Relaxed structures: AlN/Al0.625Ga0.375N on Al0.625Ga0.375N(0001)

Each layer is strained to the substrate's lattice, and an alloy is one quasirandom cell.

A superlattice of the two layers (Al40Ga8N48), relaxed in r2SCAN:
96
Lattice="6.264 0 0 -3.132 5.4248 0 0 0 29.9988" pbc="T T T"
N 1.566 0.9 0.607
N 4.698 0.9 0.607
N 0 3.616 0.67
N 3.132 3.616 0.67
Al 0 1.799 1.205
Al 3.132 1.799 1.205
Al -1.566 4.526 1.221
Al 1.566 4.526 1.221
N 0 1.802 3.105
N 3.132 1.802 3.105
N -1.566 4.522 3.115
N 1.566 4.522 3.115
Al 1.566 0.903 3.692
Al 4.698 0.903 3.692
Al 0 3.613 3.686
Al 3.132 3.613 3.686
N 1.566 0.903 5.587
N 4.698 0.903 5.587
N 0 3.613 5.584
N 3.132 3.613 5.584
Al 0 1.806 6.167
Al 3.132 1.806 6.167
Al -1.566 4.518 6.164
Al 1.566 4.518 6.164
N 0 1.807 8.062
N 3.132 1.807 8.062
N -1.566 4.519 8.061
N 1.566 4.519 8.061
Al 1.566 0.902 8.64
Al 4.698 0.902 8.64
Al 0 3.615 8.64
Al 3.132 3.615 8.64
N 1.566 0.903 10.536
N 4.698 0.903 10.536
N 0 3.616 10.536
N 3.132 3.616 10.536
Al 0 1.808 11.114
Al 3.132 1.808 11.114
Al -1.566 4.519 11.117
Al 1.566 4.519 11.117
N 0 1.808 13.009
N 3.132 1.808 13.009
N -1.566 4.52 13.013
N 1.566 4.52 13.013
Al 1.566 0.905 13.586
Al 4.698 0.905 13.586
Al 0 3.615 13.593
Al 3.132 3.615 13.593
N 1.566 0.907 15.48
N 4.698 0.907 15.48
N 0 3.615 15.491
N 3.132 3.615 15.491
Al 0 1.804 16.067
Al 3.132 1.804 16.067
Al -1.566 4.526 16.061
Al 1.566 4.526 16.061
N 0 1.767 17.969
N 3.132 1.767 17.969
N -1.566 4.566 17.954
N 1.566 4.566 17.954
Al 1.566 0.911 18.582
Al 4.698 0.911 18.582
Ga 0 3.617 18.575
Ga 3.132 3.617 18.575
N 1.566 0.946 20.497
N 4.698 0.946 20.497
N 0 3.584 20.527
N 3.132 3.584 20.527
Al 0 1.807 21.112
Al 3.132 1.807 21.112
Ga -1.566 4.53 21.141
Ga 1.566 4.53 21.141
N 0 1.849 23.013
N 3.132 1.849 23.013
N -1.566 4.485 23.107
N 1.566 4.485 23.107
Ga 1.566 0.916 23.671
Ga 4.698 0.916 23.671
Al 0 3.61 23.678
Al 3.132 3.61 23.678
N 1.566 0.91 25.633
N 4.698 0.91 25.633
N 0 3.608 25.587
N 3.132 3.608 25.587
Al 0 1.81 26.199
Al 3.132 1.81 26.199
Al -1.566 4.516 26.17
Al 1.566 4.516 26.17
N 0 1.769 28.099
N 3.132 1.769 28.099
N -1.566 4.557 28.066
N 1.566 4.557 28.066
Al 1.566 0.903 28.697
Al 4.698 0.903 28.697
Ga 0 3.617 28.709
Ga 3.132 3.617 28.709

A superlattice of the two layers (Al38Ga10N48), relaxed in r2SCAN:
96
Lattice="6.264 0 0 -3.132 5.4248 0 0 0 29.9988" pbc="T T T"
N 0 1.803 0.611
N 3.132 1.803 0.611
N -1.566 4.521 0.678
N 1.566 4.521 0.678
Al 1.566 0.909 1.214
Al 4.698 0.909 1.214
Al 0 3.606 1.22
Al 3.132 3.606 1.22
N 1.566 0.906 3.109
N 4.698 0.906 3.109
N 0 3.609 3.112
N 3.132 3.609 3.112
Al 0 1.805 3.692
Al 3.132 1.805 3.692
Al -1.566 4.518 3.683
Al 1.566 4.518 3.683
N 0 1.805 5.582
N 3.132 1.805 5.582
N -1.566 4.519 5.577
N 1.566 4.519 5.577
Al 1.566 0.901 6.159
Al 4.698 0.901 6.159
Al 0 3.615 6.156
Al 3.132 3.615 6.156
N 0 3.615 8.048
N 3.132 3.615 8.048
N 1.566 0.901 8.05
N 4.698 0.901 8.05
Al 0 1.807 8.625
Al 3.132 1.807 8.625
Al -1.566 4.518 8.628
Al 1.566 4.518 8.628
N 0 1.808 10.516
N 3.132 1.808 10.516
N -1.566 4.518 10.521
N 1.566 4.518 10.521
Al 1.566 0.905 11.091
Al 4.698 0.905 11.091
Al 0 3.614 11.099
Al 3.132 3.614 11.099
N 1.566 0.906 12.981
N 4.698 0.906 12.981
N 0 3.614 12.993
N 3.132 3.614 12.993
Al 0 1.803 13.566
Al 3.132 1.803 13.566
Al -1.566 4.526 13.56
Al 1.566 4.526 13.56
N -1.566 4.566 15.449
N 1.566 4.566 15.449
N 0 1.766 15.464
N 3.132 1.766 15.464
Al 1.566 0.91 16.076
Al 4.698 0.91 16.076
Ga 0 3.616 16.067
Ga 3.132 3.616 16.067
N 1.566 0.946 17.986
N 4.698 0.946 17.986
N 0 3.584 18.016
N 3.132 3.584 18.016
Al 0 1.807 18.6
Al 3.132 1.807 18.6
Ga -1.566 4.529 18.626
Ga 1.566 4.529 18.626
N 0 1.85 20.499
N 3.132 1.85 20.498
N -1.566 4.486 20.59
N 1.566 4.486 20.59
Ga 1.566 0.916 21.154
Ga 4.698 0.916 21.154
Al 0 3.611 21.161
Al 3.132 3.611 21.161
N 1.566 0.911 23.111
N 4.698 0.911 23.111
N 0 3.609 23.067
N 3.132 3.609 23.067
Al -1.566 4.519 23.648
Al 1.566 4.519 23.648
Al 0 1.81 23.674
Al 3.132 1.81 23.674
N -1.566 4.562 25.542
N 1.566 4.562 25.542
N 0 1.769 25.567
N 3.132 1.769 25.567
Al 1.566 0.909 26.171
Al 4.698 0.909 26.171
Ga 0 3.616 26.17
Ga 3.132 3.616 26.17
N 1.566 0.946 28.08
N 4.698 0.946 28.08
N 0 3.579 28.119
N 3.132 3.579 28.119
Al 0 1.8 28.703
Al 3.132 1.8 28.703
Ga -1.566 4.53 28.72
Ga 1.566 4.53 28.72
